Relaxed structures from a DFT study of interstitial Ti in Si3N4 (P63/m)

They can include metastable forms, forms that only their symmetry keeps from distorting, and reference structures, such as a clean host or a free molecule. Many lattices were held, and may come from another functional. Learned potentials proposed many of the starting structures, and made any amorphous part.

A supercell with the defect (96 N, 72 Si and 1 Ti atoms), relaxed in HSE06:
169
Lattice="0 -13.173 0 11.4082 -6.5865 0 -3.8027 6.5865 11.6245" pbc="T T T"
N 8.625 -15.349 0.706
Si 5.394 -14.692 0.709
Si 10.027 -14.329 0.71
N 5.21 -12.967 0.707
N 1.376 -11.202 0.741
N 8.981 -11.203 0.706
Si -0.209 -10.499 0.741
Si 7.396 -10.499 0.709
N 0.001 -8.783 0.73
N 4.823 -8.761 0.724
N 7.606 -8.782 0.73
Si 1.592 -8.107 0.727
Si 9.197 -8.105 0.741
Si 6.225 -7.741 0.727
N 1.409 -6.383 0.724
N 9.013 -6.381 0.74
N 5.176 -4.616 0.724
Si 3.591 -3.913 0.727
N 1.019 -2.177 0.74
N 3.802 -2.196 0.73
Si 2.421 -1.157 0.741
N 10.394 -17.591 2.19
Si 7.818 -15.859 2.154
N 6.235 -15.143 2.156
N 2.387 -13.38 2.191
N 9.999 -13.375 2.159
Si 5.173 -12.014 2.155
Si 2.21 -11.654 2.19
Si 9.826 -11.646 2.153
N 3.798 -10.972 2.172
N 6.584 -11.001 2.158
Si 4.016 -9.259 2.177
N 2.434 -8.547 2.18
N 10.037 -8.549 2.19
N 6.186 -6.791 2.179
Si 1.382 -5.434 2.177
Si 8.988 -5.433 2.19
Si 6.011 -5.066 2.177
N 0.008 -4.389 2.171
N 2.789 -4.421 2.18
N 7.603 -4.398 2.172
Si 0.211 -2.673 2.19
N 8.653 -15.383 3.587
Si 5.382 -14.693 3.598
Si 10.032 -14.341 3.6
N 5.173 -12.974 3.593
N 1.377 -11.205 3.644
N 8.996 -11.161 3.586
Si -0.209 -10.498 3.64
Si 7.403 -10.488 3.598
N 0.01 -8.782 3.628
N 4.824 -8.768 3.634
N 7.6 -8.774 3.629
Si 1.598 -8.105 3.632
Si 9.196 -8.105 3.64
Si 6.221 -7.736 3.632
N 1.402 -6.38 3.634
N 9.014 -6.378 3.644
N 5.182 -4.611 3.634
Si 3.59 -3.918 3.632
N 1.016 -2.177 3.644
N 3.799 -2.204 3.628
Si 2.421 -1.157 3.641
Si 5.198 -12.044 5.062
Si 2.219 -11.655 5.091
N 6.637 -11.053 5.06
N 3.817 -10.99 5.084
Si 4.012 -9.271 5.083
N 2.427 -8.563 5.086
N -1.48 -6.813 5.064
N 6.203 -6.788 5.086
Si 1.369 -5.424 5.083
Si 8.982 -5.422 5.092
Si -1.637 -5.073 5.061
Si 6.025 -5.06 5.084
N -0.026 -4.4 5.084
N 2.778 -4.407 5.086
N 7.611 -4.366 5.085
Si 0.204 -2.684 5.091
Si 7.835 -2.638 5.059
N -1.382 -1.977 5.094
N 6.252 -1.902 5.058
N 2.405 -0.208 5.094
N -1.022 2.186 5.094
Ti 7.606 -13.175 5.813
N 1.375 -11.197 6.539
Si -0.21 -10.488 6.542
N -0.015 -8.77 6.541
N 4.825 -8.772 6.53
N 7.6 -8.807 6.539
Si 1.582 -8.105 6.533
Si 9.186 -8.112 6.541
Si 6.229 -7.751 6.533
N 1.398 -6.379 6.53
N 9.008 -6.384 6.539
N 5.185 -4.609 6.531
Si 3.6 -3.902 6.533
N 1.025 -2.179 6.538
N 3.829 -2.186 6.54
Si 2.434 -1.162 6.542
N 8.575 -15.294 6.565
N 5.282 -12.947 6.56
N 8.959 -11.272 6.566
Si 7.377 -10.534 6.566
Si -1.396 -7.716 6.563
Si 5.441 -1.514 6.563
Si 5.178 -12.006 8.025
N 3.793 -10.978 7.996
N 6.558 -10.964 8.037
Si 4.012 -9.261 7.984
N 2.425 -8.555 7.98
N -1.37 -6.785 8.032
N 6.197 -6.796 7.98
Si 1.382 -5.429 7.984
Si -1.579 -5.066 8.026
Si 6.015 -5.068 7.984
N 0.004 -4.382 7.996
N 2.787 -4.409 7.98
N 7.61 -4.399 7.996
Si 0.213 -2.668 7.992
Si 7.809 -2.686 8.027
N -1.379 -1.975 7.99
N 6.215 -2.013 8.039
N 2.401 -0.206 7.991
Si -2.418 1.15 7.993
Si 2.205 1.518 7.993
N -1.022 2.182 7.991
N 4.817 -8.755 9.434
Si 1.593 -8.106 9.434
Si 6.224 -7.741 9.435
N 1.416 -6.38 9.434
N 5.174 -4.625 9.434
Si 3.592 -3.914 9.435
N 1.014 -2.165 9.445
Si -2.208 -1.52 9.448
Si 2.421 -1.153 9.448
N -2.383 0.205 9.445
N 1.369 1.961 9.445
Si -0.212 2.672 9.448
Si 7.393 -10.487 9.47
N 0.005 -8.788 9.453
N 7.608 -8.775 9.452
Si -1.371 -7.745 9.469
N -2.432 -4.617 9.468
N 3.795 -2.197 9.454
Si 5.385 -1.528 9.471
N 5.213 0.202 9.465
N -2.781 4.414 9.468
Si 5.185 -12.017 10.914
N 3.802 -10.977 10.894
N 6.587 -10.997 10.918
Si 4.013 -9.261 10.883
N 2.427 -8.558 10.884
N -1.407 -6.793 10.918
N 6.199 -6.792 10.885
Si 1.382 -5.431 10.884
Si -1.591 -5.068 10.916
Si 6.014 -5.068 10.883
N 0.001 -4.39 10.895
N 2.783 -4.41 10.884
N 7.605 -4.392 10.895
Si 0.211 -2.674 10.897
Si 7.814 -2.675 10.915
N -1.374 -1.97 10.9
N 6.23 -1.97 10.919
N 2.394 -0.204 10.9
Si -2.423 1.154 10.897
Si 2.211 1.52 10.898
N -1.02 2.174 10.9
